Relaxed structures: amorphous Si40B39Zn21 oxide

A learned potential made each cell by melting and quenching, and DFT then relaxed it at 0 K.

A cell of the glass, with its volume free (B14O59Si15Zn8), relaxed in r2SCAN+rVV10:
96
Lattice="10.9517 0 0 0 10.9517 0 0 0 10.9517" pbc="T T T"
O 4.053 1.799 0.176
O 8.415 4.662 0.152
B 5.877 7.133 0.157
O 4.525 7.238 0.218
O 9.167 2.176 0.311
O 6.514 2.906 0.312
Zn 0.021 3.301 0.286
O 8.842 7.284 0.408
Si 3.682 8.564 0.547
O 0.395 9.586 0.636
B 2.799 1.694 0.713
O 4.653 9.855 0.694
Zn 8.568 0.318 0.778
O 6.376 0.467 0.921
Si 5.474 1.869 0.962
Si 8.067 5.978 0.999
O 6.475 6.209 0.969
B 5.852 10.162 1.247
Zn 10.872 6.596 1.567
O 0.287 4.749 1.904
O 2.83 8.386 1.915
O 2.552 1.352 1.997
O 6.56 9.396 2.104
Si 10.728 9.674 2.157
O 9.284 10.284 2.173
O 5.004 2.193 2.455
O 8.73 5.862 2.472
O 0.263 2.381 2.774
O 10.901 8.136 2.775
O 0.765 10.645 3.037
Si 1.355 1.19 3.073
Si 0.073 3.933 3.28
O 5.028 8.062 3.327
B 6.124 8.913 3.342
Si 3.494 8.616 3.388
B 8.488 4.918 3.471
O 3.514 10.182 3.763
O 9.508 4.106 3.874
O 7.224 4.807 3.906
O 6.911 1.746 3.981
Si 5.3 2.052 4.032
O 1.077 4.472 4.437
O 2.686 7.748 4.482
Zn 0.771 7.864 4.456
O 6.7 9.329 4.468
O 1.848 1.537 4.561
O 5.095 3.517 4.727
O 4.552 0.987 4.936
B 7.643 1.933 5.115
B 3.923 10.668 5.083
Si 6.453 4.247 5.232
O 8.501 0.953 5.485
B 1.732 0.81 5.708
B 1.347 4.589 5.783
B 6.09 9.288 5.795
O 4.675 9.685 5.818
O 7.397 3.061 5.891
O 8.053 6.822 5.867
O 2.638 10.793 6
B 6.754 6.734 6.104
Zn 3.932 7.839 6.112
O 6.091 5.493 6.173
O 1.961 5.726 6.25
O 0.123 7.564 6.192
O 5.886 7.816 6.26
O 0.697 1.036 6.582
O 1.014 3.625 6.674
O 6.857 10.06 6.712
Si 8.223 10.885 6.709
Zn 9.208 7.907 6.825
O 9.479 9.892 6.884
Si 1.327 6.965 7.125
Si 0.229 2.4 7.34
O 9.614 2.707 7.376
O 2.509 8.057 7.373
Zn 2.198 10.001 7.877
O 8.187 0.916 8.059
B 8.576 2.235 8.136
O 0.693 6.399 8.466
O 8.875 7.851 8.763
Zn 9.714 9.871 8.788
O 0.598 2.165 8.9
O 2.415 0.544 9.047
O 0.564 9.324 8.961
O 7.979 3.055 9.054
B 1.642 1.491 9.507
B 0.49 6.021 9.757
Si 8.2 8.246 10.145
O 0.197 4.819 10.152
O 6.59 7.954 10.275
O 2.632 8.816 10.318
O 8.528 9.836 10.345
Si 1.016 8.731 10.377
Si 8.005 3.16 10.659
O 0.615 7.133 10.708
O 1.696 1.989 10.862

A cell of the glass, with its volume free (B16O62Si15Zn8), relaxed in r2SCAN+rVV10:
101
Lattice="10.9363 0 0 0 10.9363 0 0 0 10.9363" pbc="T T T"
Si 1.721 8.128 0.129
O 6.663 2.886 0.219
O 3.319 8.336 0.184
B 2.157 1.121 0.255
O 4.014 5.531 0.266
O 1.178 6.65 0.422
O 8.568 9.563 0.64
Zn 10.336 10.517 0.607
O 9.844 2.897 0.774
B 0.099 5.906 0.816
O 6.966 0.654 0.995
O 0.704 1.043 0.951
B 6.924 2.003 1.22
O 0.849 9.052 1.168
O 3.112 1.014 1.32
Zn 4.928 8.788 1.343
B 4.627 5.954 1.403
O 5.571 6.963 1.48
Si 0.072 2.315 1.743
O 1.187 3.451 2.08
O 7.718 4.68 2.157
O 10.823 5.676 2.155
O 7.142 2.383 2.506
O 4.27 5.338 2.584
Zn 7.07 6.319 2.56
Zn 8.65 9.253 2.578
Si 3.237 0.212 2.693
O 4.398 10 2.676
O 10.186 10.257 2.657
Si 0.631 9.42 2.816
B 7.616 3.61 2.938
Si 0.712 4.645 3.095
O 10.32 1.937 3.161
O 1.869 10.383 3.159
O 7.655 7.989 3.416
O 1.934 5.337 3.841
O 0.432 8.192 3.784
Si 3.458 5.844 3.886
O 3.533 1.151 4.003
O 3.303 7.437 4.036
B 10.375 2.669 4.326
O 8.049 3.586 4.267
O 10.78 3.982 4.292
Zn 4.177 9.091 4.437
O 6.428 6.3 4.705
Si 6.967 7.868 4.902
O 4.123 5.159 5.203
Zn 1.554 7.685 5.158
O 5.863 8.946 5.197
B 3.278 0.84 5.312
O 10.224 2.008 5.51
B 7.484 3.255 5.451
Si 5.633 5.293 5.737
O 3.282 10.425 5.7
O 6.305 3.843 5.854
O 8.042 7.903 6.115
O 3.008 1.828 6.178
O 7.997 2.318 6.293
B 9.225 1.74 6.375
O 0.735 6.436 6.593
B 10.543 5.788 6.709
O 2.573 8.386 6.678
O 9.459 5.229 6.859
B 2.898 9.744 6.969
O 5.678 0.581 7.214
O 5.645 6.032 7.162
O 9.443 0.812 7.366
B 3.082 2.236 7.475
B 5.487 10.212 7.52
Si 7.802 8.384 7.637
O 1.851 10.449 7.681
O 6.52 9.364 7.796
Zn 2.067 7.044 7.94
O 4.207 9.729 7.869
B 5.507 1.745 7.953
O 4.292 2.339 8.113
O 1.952 2.663 8.083
O 9.129 9.189 8.081
O 6.569 2.261 8.605
O 7.508 7.145 8.646
Si 9.269 10.73 8.563
Si 6.206 6.188 8.662
O 2.818 5.939 9.194
Si 1.314 10.227 9.164
B 1.539 2.802 9.387
O 6.387 4.792 9.394
O 10.683 10.735 9.441
O 0.312 3.402 9.499
O 8.651 3.565 9.52
O 4.988 6.924 9.488
O 1.293 8.592 9.519
O 8.054 0.126 9.58
Zn 4.516 8.877 9.589
Si 7.061 3.354 9.674
B 3.876 6.103 9.966
O 2.203 10.887 10.309
Si 9.979 3.83 10.374
O 2.223 2.332 10.457
O 5.982 9.533 10.712
O 10.19 5.383 10.812
Si 7.335 10.405 10.904

A cell of the glass, with its volume free (B14O59Si15Zn8), relaxed in r2SCAN+rVV10:
96
Lattice="10.6819 0 0 0 10.6819 0 0 0 10.6819" pbc="T T T"
Si 8.752 4.082 0.083
O 1.839 6.719 0.346
Si 9.271 6.921 0.571
O 8.666 2.687 0.87
O 9.375 5.312 0.908
O 5.439 7.338 0.883
O 3.82 4.32 0.976
Zn 3.67 6.453 0.989
O 7.886 7.45 1.086
B 1.172 7.316 1.4
O 10.528 7.574 1.432
B 6.689 7.741 1.854
O 7.88 0.382 1.951
O 10.421 1.242 2.068
Si 8.85 1.641 2.104
O 6.576 9.12 2.115
O 1.893 2.761 2.361
Si 3.182 3.725 2.414
O 2.032 7.65 2.414
B 7.529 9.91 2.7
O 4.538 0.739 2.818
O 1.97 0.221 2.882
Si 1.018 1.52 2.989
O 6.445 6.864 2.954
O 2.694 5.115 3.062
O 4.45 3.093 3.168
O 7.459 4.437 3.421
B 5.004 1.868 3.463
O 8.597 2.374 3.527
Si 3.383 10.65 3.624
O 3.548 9.067 3.84
Si 2.229 8.138 3.949
O 8.136 9.673 3.885
B 7.825 3.316 4.094
Si 6.842 5.818 4.071
O 5.95 1.737 4.389
O 0.576 1.806 4.528
O 0.911 8.878 4.488
Si 2.086 5.367 4.595
O 0.525 5.183 4.712
O 5.46 5.448 4.852
O 2.572 6.898 4.909
O 3.312 0.629 5.104
O 7.981 6.439 5.06
Zn 7.956 8.41 5.206
O 7.44 3.172 5.448
O 3.015 4.419 5.526
B 0.015 9.074 5.504
Zn 9.851 6.103 5.609
B 6.186 2.348 5.663
Si 4.583 4.623 5.925
O 10.422 10.34 5.928
Si 0.155 1.235 5.999
O 10.038 8.035 6.123
O 5.177 3.178 6.222
Si 2.894 0.454 6.646
O 6.44 1.231 6.642
O 9.648 1.96 6.794
O 1.535 1.286 6.916
Zn 8.47 3.531 7.011
O 2.606 9.56 6.965
O 7.596 8.575 7.129
O 9.492 5.112 7.345
O 4.558 5.531 7.279
O 5.022 8.149 7.36
B 5.497 0.674 7.467
O 4.156 0.941 7.524
B 2.019 8.642 7.766
Zn 8.166 0.97 7.886
Si 4.163 6.915 7.943
O 2.586 7.348 7.889
Zn 9.333 8.471 8.11
Si 6.326 8.831 8.058
O 6.021 10.406 8.326
B 10.169 4.709 8.439
O 7.438 2.768 8.508
O 0.882 8.776 8.49
O 0.869 4.998 8.552
O 9.089 10.295 8.788
B 1.72 4.008 9.052
O 3.007 4.405 9.24
Zn 0.931 6.94 9.339
Zn 0.092 10.636 9.302
O 1.293 2.757 9.354
B 6.704 3.475 9.397
O 9.661 3.942 9.428
O 5.358 3.272 9.535
O 6.494 8.154 9.534
O 4.504 6.811 9.558
O 9.637 7.146 9.657
B 2.043 1.73 9.977
O 1.612 0.488 10.075
Si 3.955 3.5 10.211
O 7.243 4.429 10.241
B 5.553 7.463 10.216
O 3.279 2.073 10.496

A cell of the glass, with its volume free (B16O64Si16Zn8), relaxed in r2SCAN+rVV10:
104
Lattice="11.0403 0 0 0 11.0403 0 0 0 11.0403" pbc="T T T"
O 4.157 0.467 0.037
O 6.841 1.004 0.113
O 0.216 8.601 0.22
O 10.202 10.616 0.167
Si 5.671 10.944 0.193
O 1.658 10.52 0.269
O 2.11 2.053 0.483
O 10.41 4.63 0.458
Si 2.895 3.459 0.551
O 2.363 7.629 0.624
Si 2.699 0.559 0.77
O 8.708 8.361 0.772
B 1.011 7.677 0.859
O 1.922 4.639 1.042
Si 7.569 7.307 1.23
Si 9.686 9.523 1.315
O 4.174 3.369 1.522
Si 0.457 5.096 1.567
O 5.677 10.123 1.58
Zn 7.388 4.394 1.717
O 0.453 6.716 1.672
O 8.206 6.008 1.895
O 8.545 10.544 2.028
O 6.523 8.016 2.255
O 2.943 0.454 2.379
O 10.704 9.23 2.546
B 5.996 9.228 2.558
O 6.46 3.2 2.799
Si 4.854 3.479 2.982
O 0.161 4.404 3
Si 8.592 0.044 3.533
O 9.376 1.486 3.568
O 1.988 2.598 3.596
Si 3.02 1.354 3.714
O 4.571 4.816 3.761
O 4.481 2.101 3.853
O 5.737 9.488 3.9
O 7.089 0.365 4.139
Si 1.028 3.735 4.225
Si 10.664 9.264 4.179
Zn 6.715 2.27 4.468
O 9.198 9.923 4.486
O 0.741 10.417 4.543
O 10.864 7.851 4.846
B 6.236 10.404 4.796
O 2.821 0.397 4.994
Si 9.59 2.235 5.007
O 1.791 4.898 5.028
Zn 1.136 6.643 4.959
O 11.032 2.924 5.212
O 8.425 3.352 5.15
Zn 4.103 5.82 5.19
B 1.92 10.422 5.211
O 2.961 7.314 5.371
O 9.257 1.046 6.041
O 2.239 9.445 6.106
O 6.018 10.455 6.093
B 3.109 8.405 6.172
O 6.663 2.484 6.386
O 7.105 4.869 6.387
B 7.79 3.594 6.486
O 5.488 6.547 6.708
O 4.623 3.424 6.969
O 4.092 8.468 7.119
O 2.399 2.714 7.231
O 10.54 10.154 7.193
B 5.613 2.548 7.291
B 6.399 5.581 7.254
B 3.336 3.619 7.437
B 5.166 7.712 7.408
Si 9.611 0.405 7.473
O 8.589 3.389 7.603
Zn 6.562 0.084 7.765
Zn 0.782 2.832 7.973
O 3.169 4.882 8.048
O 10.325 1.673 8.238
O 10.918 8.045 8.215
B 11.03 9.42 8.248
O 8.361 0.008 8.418
O 5.71 1.801 8.429
O 5.938 8.149 8.448
O 6.378 5.441 8.61
B 9.353 2.853 8.661
O 10.502 3.853 8.948
B 0.732 7.302 8.968
O 2.037 7.711 9.049
O 0.503 10.104 9.29
B 3.449 4.914 9.387
B 5.424 8.873 9.502
O 0.366 6.154 9.611
O 8.746 5.673 9.715
O 8.672 2.477 9.824
O 6.046 10.041 9.858
Zn 6.701 2.572 9.975
Si 10.221 5.1 9.956
Si 7.151 5.581 10.025
O 3.397 3.726 10.066
O 3.777 6.042 10.06
Si 3.11 7.496 10.243
O 4.288 8.579 10.176
Zn 8.728 0.628 10.404
B 0.496 9.999 10.697
O 6.729 4.273 10.894
O 6.756 6.907 10.882

A cell of the glass, with its volume free (B14O59Si15Zn8), relaxed in r2SCAN+rVV10:
96
Lattice="10.8919 0 0 0 10.8919 0 0 0 10.8919" pbc="T T T"
O 10.293 3.619 0.12
O 1.939 4.473 0.296
O 0.02 9.3 0.347
O 6.956 6.702 0.45
O 3.826 5.825 0.894
B 3.12 4.701 1.021
Si 0.609 3.986 1.099
O 2.547 9.782 1.103
Zn 8.195 9.999 1.443
Si 1.059 9.334 1.61
Si 7.363 7.373 1.834
O 1.072 2.614 1.911
O 8.854 8 1.887
O 3.443 3.769 2.016
Zn 3.005 6.977 2.108
O 6.405 8.713 2.059
O 0.171 5.11 2.183
O 1.235 7.851 2.226
B 5.245 9.248 2.494
O 4.951 10.579 2.479
O 0.489 10.451 2.623
Zn 10.363 6.983 2.69
O 8.061 0.283 2.84
Si 2.474 2.723 2.761
O 3.277 1.352 2.898
O 7.196 6.308 3.027
B 3.816 0.155 3.138
O 4.302 8.386 3.084
B 8.671 1.141 3.618
B 10.545 10.416 3.728
Zn 1.161 5.203 3.884
O 2.913 5.985 3.891
O 10.021 0.848 4.037
O 8.148 2.337 4.073
O 3.255 10.254 4.127
O 1.894 3.297 4.209
B 3.598 8.946 4.198
O 10.245 9.351 4.416
Zn 0.184 2.332 4.633
Si 6.902 6.174 4.602
O 10.723 6.434 4.584
O 5.346 6.314 4.871
O 7.491 4.769 5.089
Si 3.78 6.534 5.126
O 3.369 8.137 5.234
Si 8.373 3.417 5.262
O 9.947 3.796 5.281
O 7.64 7.44 5.378
Zn 9.919 7.926 5.576
B 7.293 8.488 6.229
O 3.996 2.248 6.307
Zn 2.433 3.155 6.313
Zn 10.74 5.252 6.283
O 0.887 1.996 6.38
O 6.141 1.342 6.455
O 6.033 8.816 6.546
B 4.747 1.203 6.582
O 3.539 5.883 6.569
O 7.985 2.806 6.712
O 8.405 9.173 6.665
O 4.31 10.822 6.949
O 9.9 0.354 7.104
O 1.574 4.76 7.125
B 6.797 2.278 7.175
O 9.961 6.798 7.2
B 2.555 5.649 7.505
Si 0.258 1.251 7.627
Si 5.009 9.54 7.624
Si 8.869 10.253 7.816
O 3.875 8.433 7.952
O 1.416 0.321 8.225
O 6.269 2.791 8.342
O 7.64 0.113 8.49
O 9.775 4.732 8.684
O 2.674 6.248 8.734
Si 9.468 6.328 8.662
O 10.665 2.245 8.802
O 7.877 6.577 8.892
B 1.877 10.187 8.939
O 1.24 8.946 8.969
O 9.573 9.392 8.974
O 5.718 9.803 9.058
Si 3.823 7.344 9.154
B 7.03 3.383 9.309
O 5.282 6.681 9.275
Si 9.748 3.341 9.53
B 6.91 10.347 9.513
O 8.232 2.825 9.648
O 10.352 7.08 9.818
Si 10.749 8.649 9.762
O 2.948 10.381 9.764
O 6.598 4.51 9.942
Si 6.652 6.115 9.877
O 3.484 8.165 10.551
O 7.346 10.2 10.735
B 3.051 9.44 10.753

A cell of the glass, with its volume free (B16O64Si16Zn8), relaxed in r2SCAN+rVV10:
104
Lattice="11.0635 0 0 0 11.0635 0 0 0 11.0635" pbc="T T T"
Zn 9.474 3.158 0.07
O 3.973 5.567 0.101
O 9.692 7.209 0.123
O 9.827 10.001 0.429
Si 6.428 8.192 0.638
B 4.822 10.337 0.597
O 0.938 7.587 0.748
O 11.009 2.236 0.934
O 5.081 9.048 0.98
O 3.682 10.997 1.011
O 6.198 6.658 1.115
Si 5.019 5.538 1.304
Zn 8.938 5.939 1.262
O 5.787 4.12 1.402
O 8.477 4.072 1.523
O 7.708 8.754 1.478
Si 8.806 9.951 1.65
O 7.994 0.293 1.8
O 1.522 9.803 2.047
Si 1.404 8.177 2.199
Si 7.093 3.825 2.318
O 2.924 7.595 2.341
Si 2.673 10.892 2.32
O 2.007 1.303 2.39
Si 0.548 2.047 2.402
O 4.342 5.778 2.771
O 6.901 2.363 2.939
O 9.52 9.729 3.146
Si 7.285 0.835 3.159
O 10.614 1.076 3.207
O 0.635 3.461 3.214
O 8.898 6.388 3.208
B 3.527 6.772 3.207
O 0.557 7.72 3.436
O 5.954 0.009 3.452
O 7.106 4.845 3.59
O 3.499 10.458 3.644
B 8.162 5.603 4.029
O 5.403 8.508 4.036
Si 9.819 0.016 4.08
Zn 9.926 7.803 4.145
Si 4.968 10.039 4.211
O 8.34 0.631 4.382
O 3.326 6.882 4.607
Si 1.014 3.872 4.731
O 1.512 5.399 4.778
O 2.198 2.843 5.195
O 8.436 5.554 5.391
B 2.316 6.31 5.372
O 10.676 10.747 5.381
B 3.458 3.012 5.605
Zn 5.037 7.528 5.582
O 3.997 4.298 5.703
O 10.873 3.678 5.774
O 5.045 10.297 5.838
O 4.239 1.941 5.933
O 9.457 8.267 5.892
B 5.312 4.423 6.023
O 5.878 5.667 6.132
B 5.55 2.105 6.314
O 6.111 3.364 6.314
Si 7.463 5.844 6.628
O 6.328 1.076 6.669
O 2.219 6.708 6.671
B 5.992 10.82 6.664
O 7.371 7.474 6.828
Si 10.454 0.061 6.948
B 8.609 8.218 6.866
O 8.865 0.058 7.217
O 11.031 1.535 7.239
Si 10.819 3.129 7.309
O 4.558 7.719 7.456
O 6.684 10.023 7.544
O 0.227 10.072 7.832
O 9.374 3.516 7.883
Si 3.047 7.321 7.934
B 8.115 10.277 8.048
O 7.809 5.25 8.058
O 8.692 8.895 8.085
O 0.937 3.845 8.194
Zn 6.137 8.282 8.403
O 2.35 8.661 8.5
B 8.783 4.45 8.709
O 3.124 6.215 9.085
Si 1.031 9.413 9.06
B 1.578 3.346 9.327
O 4.509 1.382 9.419
O 8.086 10.656 9.429
O 1.382 2.077 9.719
O 0.028 8.29 9.712
B 8.077 0.932 9.82
O 6.879 1.617 9.811
Zn 2.821 0.874 9.997
B 5.647 1 9.998
O 9.066 4.63 9.993
O 2.439 4.152 10.071
B 3.155 5.299 10.092
O 6.861 8.183 10.141
Zn 8.875 8.771 10.093
O 1.414 10.553 10.14
O 9.244 1.5 10.168
Zn 10.948 0.658 10.717
O 5.706 10.945 10.846
B 10.954 7.674 10.962
